La2GaSi (Pmc21)

La2GaSi was built from La2AlSi (Pmc21; itself a constructed crystal) by replacing Al by Ga.

How was it computed?
r2SCAN: meta-GGA DFT, gave the structure
HSE06: hybrid DFT, relaxed for itself

Computing times, on virtual CPUs of a shared AMD EPYC server
Method | k-points | One run
r2SCAN | 9×6×4 | 1.9 min on 1 CPU
r2SCAN+SOC | 9×6×4 | 3.5 min on 2 CPUs
HSE06 | 7×5×3 | 2.3 min on 2 CPUs
HSEsol+SOC | 7×5×3 | 3.5 min on 16 CPUs
One run is the wall time to compute the 8-atom cell from scratch, at fixed geometry with those k-points, plus any analysis of its bands, orbitals and charges, which differs between methods.

The resistivity is only the part that phonons cause in a perfect, ordered crystal, by the Boltzmann equation with harmonic phonons and no thermal expansion. In tests, half of 74 compounds measured 1.1 to 2 times r2SCAN's value, or 1.2 to 2.1 times PBEsol's, in part from their defects. A quarter measured more, carbides often several times as much, and a few about a third less than was computed. With a mean free path under about 3 nm a real metal's resistivity begins to saturate. That is left out, and may be why PBEsol puts titanium's and vanadium's about 25% high. Vanadium's is 60% high in r2SCAN, which makes its coupling too strong. The mean over directions is the inverse of the mean conductivity, and is near a polycrystal's value. HSE06 tends to make a metal's bands too wide and its moments too large, so a GGA is often nearer to measurement.

Where are the atoms?
The crystal is orthorhombic (Pmc21). Its primitive cell in POSCAR format:
La2GaSi
1.0
4.1372 0 0
0 6.0905 0
0 0 8.5323
Ga Si La
2 2 4
Direct
0 0.3706 0.6501
0 0.6294 0.1501
0.5 0.1334 0.7142
0.5 0.8666 0.2142
0 0.1322 0.9998
0 0.8678 0.4998
0.5 0.3591 0.36
0.5 0.6409 0.86

What is known of its stability?
At 0 K, r2SCAN finds no imaginary vibration in a supercell of 96 atoms.

What does the calculation predict?
Method | Formation energy (eV/atom) | Volume per atom (Å³) | Resistivity from phonons at 300 K (mean over directions), in μΩ cm
r2SCAN | −0.763 | 26.87 | 102
HSE06 | −0.784 | 26.89 | n/a

It has no band gap in r2SCAN, and the states at the Fermi level are mainly La d. It has none in HSE06 or HSEsol+SOC either.